Relaxed structures from a DFT study of F on C's site in C (Fd-3m)

They can include metastable forms, forms that only their symmetry keeps from distorting, and reference structures, such as a clean host or a free molecule. Many lattices were held, and may come from another functional. Learned potentials proposed many of the starting structures, and made any amorphous part.

A supercell with the defect (215 C and 1 F atoms, net moment 3 μB), relaxed in HSE06:
216
Lattice="0 0 10.6793 0 -10.6793 0 10.6793 0 0" pbc="T T T"
C 4.162 -6.851 0.268
C 2.048 -4.737 0.268
C 0.442 -10.237 0.444
C 4.005 -10.236 0.444
C 7.569 -10.239 0.445
C 2.226 -8.458 0.446
C 5.807 -8.476 0.445
C 9.342 -8.457 0.444
C 0.441 -6.673 0.446
C 7.567 -6.675 0.444
C 9.342 -4.894 0.444
C 0.423 -3.092 0.445
C 7.566 -3.113 0.446
C 2.224 -1.333 0.444
C 5.786 -1.333 0.446
C 9.339 -1.33 0.445
C 5.786 -4.898 0.454
C 4.001 -3.114 0.454
C 6.685 -9.355 1.334
C 10.222 -9.357 1.335
C 3.113 -9.346 1.334
C 1.315 -7.584 1.338
C 4.907 -7.581 1.321
C 8.454 -7.565 1.335
C 6.678 -5.783 1.336
C 10.233 -5.786 1.334
C 1.318 -3.993 1.321
C 8.456 -4.003 1.335
C 3.116 -2.221 1.336
C 6.687 -2.212 1.338
C 10.224 -2.214 1.334
C 1.334 -0.445 1.335
C 4.896 -0.444 1.335
C 8.454 -0.445 1.335
C 4.934 -3.965 1.355
F 3.356 -5.542 1.576
C 2.224 -10.236 2.226
C 5.786 -10.234 2.225
C 9.339 -10.24 2.225
C 0.419 -8.48 2.224
C 3.998 -8.453 2.219
C 7.565 -8.456 2.225
C 5.786 -6.666 2.221
C 9.342 -6.676 2.225
C 0.446 -4.901 2.219
C 7.569 -4.892 2.227
C 2.234 -3.114 2.221
C 5.813 -3.086 2.233
C 9.345 -3.113 2.225
C 0.444 -1.334 2.225
C 4.007 -1.33 2.228
C 7.57 -1.329 2.226
C 2.048 -6.851 2.382
C 4.134 -4.765 2.354
C 1.33 -9.354 3.118
C 4.892 -9.342 3.113
C 8.453 -9.345 3.116
C 3.101 -7.581 3.127
C 6.673 -7.562 3.113
C 10.225 -7.569 3.118
C 1.318 -5.798 3.127
C 8.456 -5.784 3.116
C 6.69 -3.996 3.124
C 10.237 -4.007 3.113
C 1.337 -2.226 3.113
C 4.903 -2.209 3.124
C 8.458 -2.222 3.117
C 3.115 -0.444 3.116
C 6.677 -0.441 3.117
C 10.233 -0.447 3.116
C 4.934 -5.765 3.154
C 3.135 -3.965 3.154
C 0.443 -10.238 4.007
C 4.005 -10.234 4.007
C 7.565 -10.232 4.006
C 2.225 -8.476 4.027
C 5.782 -8.452 4.003
C 9.34 -8.457 4.007
C 0.423 -6.674 4.027
C 4.001 -6.666 4.006
C 7.566 -6.674 4.006
C 2.234 -4.898 4.006
C 5.813 -4.886 4.033
C 9.345 -4.894 4.007
C 0.447 -3.117 4.003
C 4.013 -3.086 4.033
C 7.572 -3.109 4.01
C 2.226 -1.333 4.006
C 5.79 -1.327 4.01
C 9.346 -1.335 4.006
C 3.114 -9.355 4.905
C 6.674 -9.343 4.894
C 10.233 -9.346 4.896
C 1.331 -7.568 4.903
C 4.893 -7.562 4.893
C 8.453 -7.566 4.896
C 3.116 -5.783 4.899
C 6.687 -5.782 4.907
C 10.224 -5.786 4.905
C 1.337 -4.006 4.893
C 4.903 -3.996 4.91
C 8.458 -4.003 4.897
C 3.117 -2.212 4.907
C 6.678 -2.221 4.899
C 10.236 -2.225 4.894
C 1.334 -0.447 4.896
C 4.897 -0.441 4.897
C 8.455 -0.444 4.896
C 2.225 -10.239 5.789
C 5.786 -10.232 5.785
C 9.344 -10.235 5.785
C 0.442 -8.457 5.788
C 4.004 -8.455 5.785
C 7.564 -8.455 5.784
C 2.224 -6.675 5.787
C 5.786 -6.674 5.786
C 9.339 -6.675 5.789
C 0.444 -4.895 5.785
C 4.007 -4.892 5.789
C 7.57 -4.894 5.791
C 2.226 -3.113 5.786
C 5.79 -3.109 5.793
C 9.346 -3.114 5.785
C 0.445 -1.336 5.784
C 4.006 -1.329 5.791
C 7.566 -1.333 5.787
C 1.333 -9.346 6.675
C 4.896 -9.345 6.673
C 8.454 -9.345 6.674
C 3.115 -7.565 6.674
C 6.676 -7.566 6.673
C 10.232 -7.566 6.675
C 1.334 -5.785 6.674
C 4.896 -5.784 6.676
C 8.454 -5.785 6.674
C 3.115 -4.003 6.676
C 6.677 -4.003 6.678
C 10.233 -4.003 6.673
C 1.334 -2.224 6.673
C 4.897 -2.222 6.678
C 8.455 -2.224 6.676
C 3.115 -0.445 6.674
C 6.675 -0.444 6.675
C 10.234 -0.445 6.674
C 0.444 -10.234 7.565
C 4.005 -10.24 7.559
C 7.565 -10.234 7.564
C 2.224 -8.457 7.562
C 5.787 -8.457 7.56
C 9.344 -8.455 7.565
C 0.442 -6.675 7.562
C 4.005 -6.676 7.563
C 7.569 -6.675 7.56
C 2.223 -4.894 7.563
C 5.786 -4.894 7.565
C 9.339 -4.895 7.559
C 0.443 -3.113 7.56
C 4.005 -3.113 7.565
C 7.565 -3.114 7.566
C 2.225 -1.33 7.56
C 5.786 -1.335 7.566
C 9.344 -1.334 7.564
C 3.115 -9.357 8.442
C 4.898 -7.569 8.445
C 6.685 -5.786 8.444
C 10.221 -5.784 8.442
C 1.33 -4.001 8.445
C 3.114 -2.214 8.444
C 6.675 -9.346 8.453
C 10.234 -9.345 8.454
C 1.335 -7.565 8.453
C 8.455 -7.566 8.452
C 3.113 -5.786 8.453
C 4.892 -4.007 8.457
C 8.453 -4.003 8.454
C 6.674 -2.225 8.456
C 10.233 -2.224 8.453
C 1.333 -0.444 8.452
C 4.896 -0.447 8.454
C 8.454 -0.445 8.454
C 2.224 -10.237 9.342
C 5.787 -10.238 9.342
C 9.344 -10.234 9.344
C 0.445 -8.454 9.345
C 4.003 -8.48 9.319
C 7.568 -8.457 9.342
C 2.226 -6.673 9.341
C 5.807 -6.674 9.322
C 9.342 -6.675 9.342
C 0.419 -4.896 9.319
C 3.998 -4.901 9.346
C 7.565 -4.895 9.343
C 2.225 -3.092 9.322
C 5.783 -3.117 9.347
C 9.34 -3.113 9.342
C 0.442 -1.331 9.342
C 4.004 -1.334 9.343
C 7.564 -1.336 9.344
C 4.898 -9.354 10.23
C 1.335 -9.345 10.234
C 8.455 -9.346 10.233
C 3.117 -7.584 10.215
C 6.683 -7.568 10.231
C 10.233 -7.565 10.234
C 1.315 -5.782 10.215
C 4.907 -5.798 10.218
C 8.454 -5.785 10.233
C 3.101 -3.993 10.218
C 6.673 -4.006 10.236
C 10.225 -4.001 10.23
C 1.331 -2.216 10.231
C 4.893 -2.226 10.236
C 8.453 -2.224 10.233
C 3.115 -0.445 10.233
C 6.676 -0.447 10.233
C 10.232 -0.444 10.233
